Relaxed structures from a DFT study of the Σ53 (720)[001] symmetric tilt grain boundary in fcc Rh

They can include metastable forms and reference structures, such as a clean host or a free molecule. Learned potentials proposed many of the starting structures, and made any amorphous part.

One form of the boundary (Rh96), relaxed in r2SCAN:
96
Lattice="3.8006 0 0 -1.9003 13.8345 0 0 0 25.7684" pbc="T T T"
Rh 1.9 9.546 0.036
Rh 0 1.745 0.233
Rh 0 7.732 0.487
Rh 0 13.745 0.788
Rh 1.9 5.933 1.052
Rh 1.9 11.91 1.356
Rh 0 4.113 1.511
Rh 0 10.069 1.86
Rh 1.9 2.27 2.032
Rh 1.9 8.265 2.369
Rh 0 0.447 2.595
Rh 0 6.477 2.871
Rh 0 12.425 3.15
Rh 1.9 4.638 3.351
Rh 1.9 10.58 3.709
Rh 0 2.824 3.836
Rh 0 8.784 4.263
Rh 1.9 0.933 4.384
Rh 1.9 6.968 4.719
Rh 1.9 12.924 4.931
Rh 0 5.253 5.179
Rh 0 11.113 5.549
Rh 1.9 3.274 5.62
Rh 1.9 9.177 6.026
Rh 0 1.4 6.051
Rh 0 3.88 7.212
Rh 1.9 5.734 7.175
Rh 1.9 11.825 7.219
Rh 0 13.736 7.449
Rh 0 7.715 7.621
Rh 0 1.608 8.434
Rh 1.9 9.494 8.457
Rh 1.9 3.442 8.843
Rh 0 11.319 8.927
Rh 0 5.386 9.21
Rh 1.9 13.104 9.478
Rh 1.9 7.145 9.598
Rh 1.9 1.115 10.101
Rh 0 8.961 10.183
Rh 0 3 10.628
Rh 1.9 10.78 10.779
Rh 1.9 4.82 11.076
Rh 0 12.604 11.314
Rh 0 6.641 11.539
Rh 0 0.61 11.865
Rh 1.9 8.428 12.026
Rh 1.9 2.453 12.425
Rh 0 10.241 12.588
Rh 0 4.289 12.921
Rh 1.9 12.089 13.117
Rh 1.9 6.103 13.371
Rh 1.9 0.09 13.673
Rh 0 7.902 13.936
Rh 0 1.924 14.241
Rh 1.9 9.722 14.395
Rh 1.9 3.765 14.744
Rh 0 11.565 14.916
Rh 0 5.57 15.253
Rh 1.9 13.387 15.479
Rh 1.9 7.358 15.755
Rh 1.9 1.41 16.035
Rh 0 9.197 16.235
Rh 0 3.254 16.593
Rh 1.9 11.01 16.72
Rh 1.9 5.051 17.147
Rh 0 12.901 17.268
Rh 0 6.866 17.603
Rh 0 0.911 17.815
Rh 1.9 8.581 18.063
Rh 1.9 2.722 18.434
Rh 0 10.56 18.504
Rh 0 4.657 18.91
Rh 1.9 12.434 18.935
Rh 0 2.009 20.103
Rh 0 8.1 20.059
Rh 1.9 9.955 20.096
Rh 1.9 0.098 20.333
Rh 1.9 6.12 20.506
Rh 0 4.34 21.341
Rh 1.9 12.226 21.318
Rh 0 10.393 21.728
Rh 1.9 2.515 21.811
Rh 1.9 8.449 22.094
Rh 0 0.73 22.362
Rh 0 6.69 22.482
Rh 0 12.72 22.985
Rh 1.9 4.874 23.067
Rh 1.9 10.835 23.512
Rh 0 3.055 23.663
Rh 0 9.014 23.96
Rh 1.9 1.23 24.198
Rh 1.9 7.193 24.423
Rh 1.9 13.225 24.749
Rh 0 5.406 24.91
Rh 0 11.381 25.31
Rh 1.9 3.593 25.472

One form of the boundary (Rh186), relaxed in r2SCAN:
186
Lattice="7.6012 0 0 1.9003 13.8345 0 0 0 24.9424" pbc="T T T"
Rh 3.801 1.902 0.112
Rh 7.602 1.908 0.129
Rh 3.802 7.92 0.315
Rh 7.601 7.913 0.336
Rh 1.903 0.093 0.65
Rh 5.7 0.095 0.65
Rh 1.902 6.098 0.888
Rh 5.701 6.092 0.901
Rh 1.901 12.105 1.135
Rh 5.702 12.11 1.137
Rh 3.8 4.258 1.441
Rh 7.604 4.269 1.407
Rh 3.801 10.261 1.621
Rh 7.603 10.266 1.614
Rh 1.94 2.446 1.966
Rh 5.663 2.447 1.966
Rh 1.901 8.451 2.171
Rh 5.702 8.451 2.17
Rh 3.802 0.633 2.515
Rh 7.602 0.601 2.468
Rh 3.8 6.631 2.654
Rh 7.603 6.604 2.703
Rh 3.806 12.635 2.972
Rh 7.598 12.628 2.968
Rh 1.909 4.769 3.273
Rh 5.694 4.769 3.274
Rh 1.908 10.817 3.43
Rh 5.695 10.82 3.429
Rh 7.602 2.95 3.65
Rh 3.804 2.984 3.903
Rh 3.803 8.932 3.972
Rh 7.601 8.952 3.954
Rh 1.898 1.124 4.324
Rh 5.706 1.117 4.325
Rh 1.826 7.102 4.566
Rh 5.775 7.107 4.568
Rh 1.905 13.214 4.84
Rh 5.699 13.223 4.85
Rh 3.801 5.566 4.965
Rh 7.602 5.28 5.078
Rh 3.804 11.257 5.235
Rh 7.6 11.265 5.226
Rh 1.885 9.406 5.646
Rh 5.718 9.416 5.649
Rh 1.401 3.152 5.744
Rh 6.189 3.156 5.736
Rh 3.797 3.663 6.506
Rh 3.803 7.736 6.651
Rh 1.95 5.674 6.827
Rh 5.652 5.676 6.828
Rh 7.6 7.597 6.798
Rh 1.898 11.702 6.849
Rh 3.786 13.545 6.801
Rh 7.617 13.55 6.796
Rh 5.705 11.719 6.858
Rh 3.799 1.365 7.534
Rh 7.602 1.536 7.471
Rh 1.912 9.242 8.038
Rh 5.689 9.239 8.04
Rh 1.89 3.3 8.201
Rh 5.71 3.298 8.195
Rh 3.8 11.105 8.48
Rh 7.602 11.104 8.481
Rh 7.601 5.177 8.602
Rh 3.799 5.188 8.664
Rh 1.898 13.019 8.951
Rh 5.701 12.966 9.01
Rh 1.896 6.937 9.14
Rh 5.703 6.937 9.146
Rh 1.896 0.943 9.364
Rh 5.704 0.944 9.365
Rh 3.798 8.781 9.726
Rh 7.604 8.775 9.713
Rh 3.799 2.771 9.926
Rh 7.6 2.796 9.922
Rh 1.9 10.636 10.277
Rh 5.7 10.615 10.286
Rh 1.888 4.62 10.476
Rh 5.711 4.614 10.467
Rh 3.791 12.462 10.779
Rh 7.609 12.462 10.779
Rh 3.798 6.448 10.99
Rh 7.602 6.448 10.983
Rh 3.799 0.458 11.267
Rh 7.601 0.465 11.251
Rh 1.901 8.267 11.534
Rh 5.699 8.266 11.532
Rh 1.906 2.252 11.773
Rh 5.694 2.252 11.774
Rh 3.801 10.091 12.089
Rh 7.6 10.088 12.083
Rh 3.801 4.078 12.276
Rh 7.6 4.076 12.278
Rh 1.899 11.926 12.6
Rh 5.7 11.932 12.583
Rh 1.9 5.922 12.807
Rh 5.7 5.914 12.786
Rh 3.801 13.739 13.121
Rh 7.599 13.741 13.121
Rh 3.801 7.743 13.372
Rh 7.6 7.736 13.359
Rh 3.8 1.725 13.608
Rh 7.6 1.73 13.606
Rh 1.897 9.566 13.879
Rh 5.702 9.576 13.912
Rh 1.899 3.568 14.085
Rh 5.701 3.574 14.092
Rh 3.838 11.388 14.437
Rh 7.562 11.388 14.437
Rh 3.799 5.383 14.642
Rh 7.601 5.383 14.642
Rh 1.899 13.234 14.94
Rh 5.7 13.202 14.986
Rh 5.701 7.203 15.125
Rh 1.899 7.23 15.174
Rh 1.904 1.207 15.439
Rh 5.696 1.2 15.443
Rh 3.808 9.066 15.746
Rh 7.592 9.065 15.744
Rh 3.806 3.014 15.901
Rh 7.594 3.017 15.902
Rh 1.899 10.884 16.121
Rh 1.9 4.883 16.425
Rh 5.699 4.903 16.444
Rh 5.698 10.85 16.375
Rh 3.795 12.717 16.796
Rh 7.604 12.711 16.795
Rh 3.726 6.728 17.039
Rh 7.675 6.733 17.037
Rh 3.802 0.611 17.321
Rh 7.597 0.62 17.311
Rh 5.7 8.269 17.436
Rh 1.9 8.555 17.549
Rh 1.901 2.569 17.698
Rh 5.698 2.578 17.706
Rh 3.783 4.418 18.12
Rh 7.617 4.429 18.117
Rh 3.312 10.679 18.207
Rh 8.101 10.682 18.215
Rh 5.705 10.171 18.978
Rh 5.698 6.098 19.122
Rh 1.885 0.284 19.267
Rh 5.715 0.289 19.272
Rh 3.797 2.115 19.329
Rh 7.604 2.133 19.32
Rh 1.902 6.238 19.269
Rh 3.849 8.158 19.299
Rh 7.551 8.161 19.298
Rh 1.9 12.298 19.942
Rh 5.702 12.47 20.005
Rh 3.812 4.595 20.511
Rh 7.59 4.593 20.509
Rh 3.791 10.537 20.667
Rh 7.612 10.534 20.672
Rh 1.899 2.731 20.952
Rh 5.702 2.73 20.951
Rh 5.702 8.646 21.135
Rh 1.901 8.657 21.073
Rh 7.603 0.816 21.423
Rh 3.801 0.868 21.482
Rh 3.798 6.897 21.618
Rh 7.605 6.898 21.611
Rh 3.798 12.891 21.836
Rh 7.606 12.892 21.835
Rh 1.898 5.059 22.184
Rh 5.704 5.054 22.197
Rh 1.901 11.039 22.393
Rh 5.702 11.064 22.397
Rh 7.601 3.198 22.748
Rh 3.801 3.22 22.758
Rh 3.79 9.22 22.939
Rh 7.613 9.214 22.948
Rh 1.893 1.372 23.251
Rh 5.71 1.372 23.25
Rh 1.899 7.386 23.454
Rh 5.703 7.386 23.462
Rh 1.901 13.369 23.723
Rh 5.702 13.377 23.738
Rh 3.803 5.569 24.003
Rh 7.6 5.568 24.005
Rh 3.808 11.583 24.245
Rh 7.596 11.582 24.244
Rh 1.902 3.747 24.554
Rh 5.7 3.744 24.56
Rh 1.902 9.759 24.749
Rh 5.701 9.756 24.747

One form of the boundary (Rh92), relaxed in r2SCAN:
92
Lattice="3.8006 0 0 -1.9003 13.8345 0 0 0 24.7658" pbc="T T T"
Rh 0 1.145 0.12
Rh 0 7.132 0.347
Rh 0 13.148 0.608
Rh 1.9 5.31 0.92
Rh 1.9 11.328 1.112
Rh 0 3.487 1.493
Rh 0 9.487 1.615
Rh 1.9 1.671 1.993
Rh 1.9 7.655 2.16
Rh 1.9 13.738 2.444
Rh 0 5.832 2.742
Rh 0 11.831 2.909
Rh 1.9 3.995 3.325
Rh 1.9 9.974 3.414
Rh 0 2.204 3.874
Rh 0 8.17 3.984
Rh 1.9 0.323 4.338
Rh 1.9 6.288 4.452
Rh 1.9 12.29 4.509
Rh 1.9 2.707 5.638
Rh 1.9 8.769 5.647
Rh 0 10.614 5.681
Rh 0 4.616 5.877
Rh 1.9 12.398 6.778
Rh 1.9 6.423 6.856
Rh 1.9 0.382 6.966
Rh 0 8.267 7.321
Rh 0 2.261 7.415
Rh 1.9 4.07 7.92
Rh 1.9 10.065 7.854
Rh 0 11.916 8.388
Rh 0 5.905 8.549
Rh 1.9 13.818 8.86
Rh 1.9 7.743 9.143
Rh 1.9 1.753 9.311
Rh 0 9.57 9.678
Rh 0 3.565 9.797
Rh 1.9 11.402 10.18
Rh 1.9 5.382 10.36
Rh 0 13.231 10.688
Rh 0 7.207 10.937
Rh 0 1.229 11.177
Rh 1.9 9.059 11.491
Rh 1.9 3.044 11.654
Rh 0 10.871 12.03
Rh 0 4.855 12.187
Rh 1.9 12.69 12.503
Rh 1.9 6.703 12.73
Rh 1.9 0.687 12.991
Rh 0 8.524 13.303
Rh 0 2.507 13.495
Rh 1.9 10.348 13.876
Rh 1.9 4.347 13.998
Rh 0 12.163 14.376
Rh 0 6.18 14.543
Rh 0 0.096 14.827
Rh 1.9 8.003 15.125
Rh 1.9 2.004 15.292
Rh 0 9.84 15.708
Rh 0 3.86 15.797
Rh 1.9 11.631 16.257
Rh 1.9 5.664 16.367
Rh 0 13.512 16.721
Rh 0 7.546 16.835
Rh 0 1.544 16.892
Rh 0 5.066 18.029
Rh 0 11.128 18.02
Rh 1.9 3.22 18.064
Rh 1.9 9.219 18.26
Rh 0 1.437 19.161
Rh 0 7.411 19.239
Rh 0 13.452 19.349
Rh 1.9 5.567 19.703
Rh 1.9 11.573 19.798
Rh 0 3.769 20.237
Rh 0 9.765 20.303
Rh 1.9 1.918 20.77
Rh 1.9 7.929 20.932
Rh 0 0.017 21.243
Rh 0 6.091 21.525
Rh 0 12.081 21.694
Rh 1.9 4.264 22.061
Rh 1.9 10.269 22.18
Rh 0 2.433 22.562
Rh 0 8.453 22.743
Rh 1.9 0.604 23.071
Rh 1.9 6.627 23.319
Rh 1.9 12.605 23.56
Rh 0 4.775 23.874
Rh 0 10.791 24.037
Rh 1.9 2.964 24.413
Rh 1.9 8.979 24.57

One form of the boundary (Rh182), relaxed in r2SCAN:
182
Lattice="7.6012 0 0 -1.9003 13.8345 0 0 0 24.4398" pbc="T T T"
Rh 1.914 13.217 0.173
Rh 5.687 13.218 0.174
Rh -0.003 5.37 0.449
Rh 3.803 5.377 0.455
Rh 0 11.423 0.705
Rh 3.801 11.42 0.713
Rh 1.901 3.547 0.97
Rh 5.7 3.549 0.957
Rh 1.905 9.596 1.209
Rh 5.696 9.598 1.209
Rh 0.001 1.734 1.447
Rh 3.8 1.736 1.449
Rh 0 7.763 1.7
Rh 3.801 7.766 1.694
Rh 0 13.746 1.998
Rh 3.8 13.737 2.014
Rh 1.901 5.881 2.242
Rh 5.7 5.881 2.24
Rh 1.907 11.92 2.59
Rh 5.694 11.92 2.59
Rh 0.016 4.027 2.848
Rh 3.785 4.037 2.855
Rh -0.001 10.144 3.057
Rh 3.801 10.186 3.074
Rh 1.901 2.245 3.335
Rh 5.7 2.277 3.279
Rh 1.907 8.239 3.476
Rh 5.694 8.236 3.479
Rh 0.021 0.396 3.736
Rh 3.779 0.396 3.736
Rh 0 6.377 3.903
Rh 3.799 6.395 3.912
Rh 0.001 12.467 4.431
Rh 1.898 4.639 4.874
Rh 5.702 4.671 4.857
Rh -0.011 2.7 5.141
Rh 3.812 2.697 5.141
Rh 0 8.669 5.108
Rh 3.8 8.723 5.116
Rh 1.835 10.538 5.112
Rh 5.767 10.543 5.111
Rh 5.7 0.741 5.355
Rh 3.8 12.128 5.664
Rh 0.452 0.073 6.204
Rh 3.347 0.068 6.204
Rh -0.001 6.231 6.297
Rh 3.8 6.24 6.297
Rh 1.902 8.139 6.731
Rh 5.698 8.127 6.729
Rh 1.901 2.195 6.892
Rh 5.701 2.554 6.968
Rh -0.001 10.052 7.19
Rh 3.801 10.004 7.254
Rh 0.083 4.001 7.468
Rh 3.717 4.004 7.468
Rh 1.903 11.814 7.621
Rh 5.698 11.818 7.619
Rh 1.903 5.846 8.009
Rh 5.698 5.817 7.998
Rh 3.799 13.711 8.013
Rh 0 13.674 8.278
Rh -0.008 7.675 8.526
Rh 3.808 7.672 8.544
Rh -0.02 1.64 8.684
Rh 3.82 1.642 8.684
Rh 1.894 9.503 9.017
Rh 5.707 9.51 9.016
Rh 1.9 3.469 9.274
Rh 5.701 3.499 9.317
Rh 0 11.345 9.5
Rh 3.8 11.362 9.502
Rh 0.004 5.329 9.814
Rh 3.797 5.317 9.819
Rh 1.929 13.153 10.009
Rh 5.673 13.152 10.011
Rh 1.901 7.146 10.345
Rh 5.701 7.139 10.342
Rh 5.701 1.108 10.509
Rh 1.899 1.137 10.552
Rh -0.001 8.989 10.824
Rh 3.802 8.998 10.847
Rh -0.015 2.949 11.093
Rh 3.815 2.946 11.094
Rh 1.907 10.807 11.333
Rh 5.695 10.811 11.331
Rh 1.9 4.766 11.613
Rh 5.702 4.786 11.634
Rh 0.002 12.635 11.845
Rh 3.799 12.646 11.881
Rh 0.001 6.632 12.135
Rh 3.8 6.631 12.133
Rh 0.013 0.616 12.394
Rh 3.787 0.618 12.393
Rh 1.898 8.457 12.675
Rh 5.704 8.464 12.669
Rh 1.9 2.415 12.933
Rh 5.701 2.411 12.925
Rh 0 10.285 13.177
Rh 3.8 10.287 13.19
Rh 0.005 4.237 13.429
Rh 3.796 4.239 13.429
Rh 1.901 12.098 13.669
Rh 5.7 12.101 13.667
Rh 1.9 6.068 13.914
Rh 5.701 6.072 13.92
Rh 1.901 0.098 14.233
Rh 5.701 0.088 14.218
Rh 0.001 7.954 14.46
Rh 3.8 7.953 14.462
Rh 0.007 1.914 14.81
Rh 3.794 1.914 14.81
Rh 1.916 9.797 15.075
Rh 5.685 9.807 15.068
Rh 1.9 3.648 15.294
Rh 5.702 3.691 15.277
Rh 0.001 11.557 15.499
Rh 3.8 11.589 15.555
Rh 0.007 5.599 15.699
Rh 3.794 5.596 15.696
Rh 1.922 13.439 15.956
Rh 5.68 13.439 15.955
Rh 1.902 7.44 16.132
Rh 5.701 7.457 16.123
Rh 5.7 1.368 16.651
Rh -0.001 9.163 17.077
Rh 3.803 9.195 17.094
Rh -0.066 3.291 17.331
Rh 3.866 3.296 17.332
Rh 1.901 5.112 17.336
Rh 5.701 5.165 17.328
Rh 1.889 11.137 17.361
Rh 5.712 11.135 17.361
Rh 0.001 13.094 17.575
Rh 1.901 1.706 17.884
Rh 2.354 13.766 18.424
Rh 5.249 13.762 18.424
Rh 1.901 7.594 18.517
Rh 5.702 7.604 18.517
Rh 0.003 5.707 18.949
Rh 3.798 5.696 18.951
Rh 3.8 11.639 19.112
Rh 0 11.281 19.188
Rh 5.702 3.782 19.41
Rh 1.899 3.831 19.474
Rh 1.984 9.831 19.687
Rh 5.617 9.834 19.688
Rh 0.003 2.017 19.839
Rh 3.798 2.02 19.841
Rh 1.902 0.123 20.233
Rh 0.003 8.018 20.218
Rh 3.798 7.989 20.229
Rh 5.701 0.16 20.498
Rh 5.709 6.159 20.746
Rh 1.893 6.163 20.764
Rh 1.881 12.192 20.904
Rh 5.721 12.195 20.904
Rh -0.006 4.325 21.236
Rh 3.807 4.331 21.237
Rh -0.001 10.336 21.537
Rh 3.801 10.365 21.494
Rh 1.901 2.473 21.722
Rh 5.701 2.49 21.72
Rh 1.904 8.517 22.039
Rh 5.697 8.505 22.033
Rh 0.028 0.682 22.231
Rh 3.772 0.681 22.229
Rh 0 6.695 22.562
Rh 3.8 6.688 22.565
Rh 0 12.726 22.729
Rh 3.802 12.697 22.772
Rh 5.702 4.845 23.044
Rh 1.899 4.837 23.067
Rh 1.886 10.889 23.314
Rh 5.716 10.885 23.313
Rh 0.006 3.024 23.55
Rh 3.794 3.027 23.553
Rh 3.801 9.068 23.833
Rh -0.001 9.048 23.854
Rh 1.902 1.189 24.101
Rh 5.699 1.2 24.065
Rh 1.901 7.203 24.353
Rh 5.7 7.203 24.354

The cleaved cell (Rh96, net moment 0.5 μB), relaxed in r2SCAN:
96
Lattice="3.8006 0 0 -1.9003 13.8345 0 0 0 38.7684" pbc="T T F"
Rh 0.001 4.012 6.971
Rh 1.901 11.871 7.226
Rh 1.901 5.804 7.436
Rh 0.001 13.653 7.699
Rh 0.001 7.615 7.925
Rh 0.001 1.638 8.151
Rh 1.901 9.486 8.392
Rh 1.901 3.448 8.623
Rh 0.001 11.289 8.865
Rh 0.001 5.314 9.183
Rh 1.901 13.157 9.44
Rh 1.901 7.161 9.684
Rh 1.901 1.164 9.973
Rh 0.001 8.971 10.178
Rh 0.001 2.963 10.464
Rh 1.901 10.786 10.713
Rh 1.901 4.779 10.996
Rh 0.001 12.619 11.246
Rh 0.001 6.606 11.507
Rh 0.001 0.614 11.771
Rh 1.901 8.432 12.015
Rh 1.901 2.439 12.323
Rh 0.001 10.25 12.546
Rh 0.001 4.249 12.823
Rh 1.901 12.079 13.045
Rh 1.901 6.072 13.323
Rh 1.901 0.089 13.591
Rh 0.001 7.895 13.889
Rh 0.001 1.923 14.166
Rh 1.901 9.722 14.355
Rh 1.901 3.752 14.667
Rh 0.001 11.57 14.858
Rh 0.001 5.555 15.18
Rh 1.901 13.389 15.404
Rh 1.901 7.347 15.693
Rh 1.901 1.406 15.957
Rh 0.001 9.195 16.183
Rh 0.001 3.251 16.523
Rh 1.901 11.021 16.663
Rh 1.901 5.044 17.073
Rh 0.001 12.9 17.201
Rh 0.001 6.86 17.544
Rh 0.001 0.911 17.746
Rh 1.901 8.58 18.001
Rh 1.901 2.716 18.357
Rh 0.001 10.561 18.442
Rh 0.001 4.648 18.842
Rh 1.901 12.441 18.869
Rh 0.001 2.017 20.033
Rh 0.001 8.096 20
Rh 1.901 9.957 20.031
Rh 1.901 0.11 20.263
Rh 1.901 6.122 20.439
Rh 1.901 12.227 21.247
Rh 0.001 4.343 21.274
Rh 1.901 2.524 21.749
Rh 0.001 10.4 21.663
Rh 1.901 8.457 22.033
Rh 0.001 0.739 22.288
Rh 0.001 6.692 22.413
Rh 0.001 12.725 22.911
Rh 1.901 4.873 23.011
Rh 1.901 10.84 23.446
Rh 0.001 3.057 23.604
Rh 0.001 9.015 23.895
Rh 1.901 1.238 24.13
Rh 1.901 7.194 24.356
Rh 1.901 13.242 24.661
Rh 0.001 5.405 24.836
Rh 0.001 11.39 25.232
Rh 1.901 3.589 25.416
Rh 1.901 9.537 25.739
Rh 0.001 1.741 25.955
Rh 0.001 7.72 26.198
Rh 0.001 13.76 26.481
Rh 1.901 5.923 26.741
Rh 1.901 11.923 27.036
Rh 0.001 4.104 27.239
Rh 0.001 10.091 27.543
Rh 1.901 2.276 27.764
Rh 1.901 8.261 28.06
Rh 0.001 0.453 28.321
Rh 0.001 6.457 28.582
Rh 0.001 12.484 28.824
Rh 1.901 4.649 29.071
Rh 1.901 10.633 29.353
Rh 0.001 2.808 29.572
Rh 0.001 8.764 29.917
Rh 1.901 0.941 30.152
Rh 1.901 6.964 30.379
Rh 1.901 12.96 30.635
Rh 0.001 5.102 30.837
Rh 0.001 11.131 31.09
Rh 1.901 3.299 31.32
Rh 1.901 9.34 31.558
Rh 0.001 1.517 31.797

The cleaved cell (Rh96, net moment 4.1 μB), relaxed in r2SCAN with forces of up to 0.16 eV/Å left:
96
Lattice="3.8006 0 0 -1.9003 13.8345 0 0 0 38.7684" pbc="T T F"
Rh 1.901 8.221 6.582
Rh 0.001 10.002 7.061
Rh 0.001 4.055 7.346
Rh 1.901 11.822 7.556
Rh 1.901 5.845 7.782
Rh 0.001 13.677 8.058
Rh 0.001 7.624 8.215
Rh 0.001 1.687 8.534
Rh 1.901 9.513 8.803
Rh 1.901 3.485 9.011
Rh 0.001 11.361 9.317
Rh 0.001 5.346 9.57
Rh 1.901 13.177 9.798
Rh 1.901 7.179 10.094
Rh 1.901 1.165 10.334
Rh 0.001 8.983 10.598
Rh 0.001 2.99 10.854
Rh 1.901 10.804 11.128
Rh 1.901 4.809 11.381
Rh 0.001 12.646 11.643
Rh 0.001 6.625 11.912
Rh 0.001 0.639 12.158
Rh 1.901 8.446 12.428
Rh 1.901 2.46 12.697
Rh 0.001 10.279 12.946
Rh 0.001 4.271 13.215
Rh 1.901 12.124 13.466
Rh 1.901 6.095 13.72
Rh 1.901 0.122 13.994
Rh 0.001 7.923 14.288
Rh 0.001 1.943 14.544
Rh 1.901 9.754 14.757
Rh 1.901 3.777 15.057
Rh 0.001 11.598 15.257
Rh 0.001 5.581 15.576
Rh 1.901 13.417 15.809
Rh 1.901 7.373 16.089
Rh 1.901 1.438 16.354
Rh 0.001 9.223 16.581
Rh 0.001 3.278 16.909
Rh 1.901 11.048 17.068
Rh 1.901 5.067 17.465
Rh 0.001 12.932 17.607
Rh 0.001 6.885 17.944
Rh 0.001 0.942 18.134
Rh 1.901 8.61 18.396
Rh 1.901 2.739 18.751
Rh 0.001 10.59 18.846
Rh 0.001 4.672 19.234
Rh 1.901 12.478 19.274
Rh 0.001 2.033 20.431
Rh 0.001 8.118 20.4
Rh 1.901 9.981 20.431
Rh 1.901 0.13 20.699
Rh 1.901 6.143 20.839
Rh 0.001 4.358 21.665
Rh 1.901 12.242 21.653
Rh 0.001 10.416 22.065
Rh 1.901 2.535 22.151
Rh 1.901 8.476 22.429
Rh 0.001 0.755 22.698
Rh 0.001 6.711 22.807
Rh 0.001 12.746 23.311
Rh 1.901 4.892 23.403
Rh 1.901 10.857 23.851
Rh 0.001 3.082 23.99
Rh 0.001 9.034 24.296
Rh 1.901 1.252 24.539
Rh 1.901 7.219 24.752
Rh 1.901 13.241 25.085
Rh 0.001 5.431 25.225
Rh 0.001 11.406 25.633
Rh 1.901 3.613 25.799
Rh 1.901 9.569 26.156
Rh 0.001 1.761 26.351
Rh 0.001 7.751 26.608
Rh 0.001 13.782 26.884
Rh 1.901 5.94 27.119
Rh 1.901 11.953 27.447
Rh 0.001 4.13 27.628
Rh 0.001 10.127 27.971
Rh 1.901 2.318 28.142
Rh 1.901 8.291 28.476
Rh 0.001 0.479 28.695
Rh 0.001 6.473 28.972
Rh 0.001 12.462 29.268
Rh 1.901 4.663 29.448
Rh 1.901 10.659 29.767
Rh 0.001 2.813 29.956
Rh 0.001 8.792 30.223
Rh 1.901 0.959 30.537
Rh 1.901 6.966 30.727
Rh 1.901 13.044 30.952
Rh 0.001 5.116 31.222
Rh 1.901 3.334 31.706
Rh 0.001 1.559 32.187
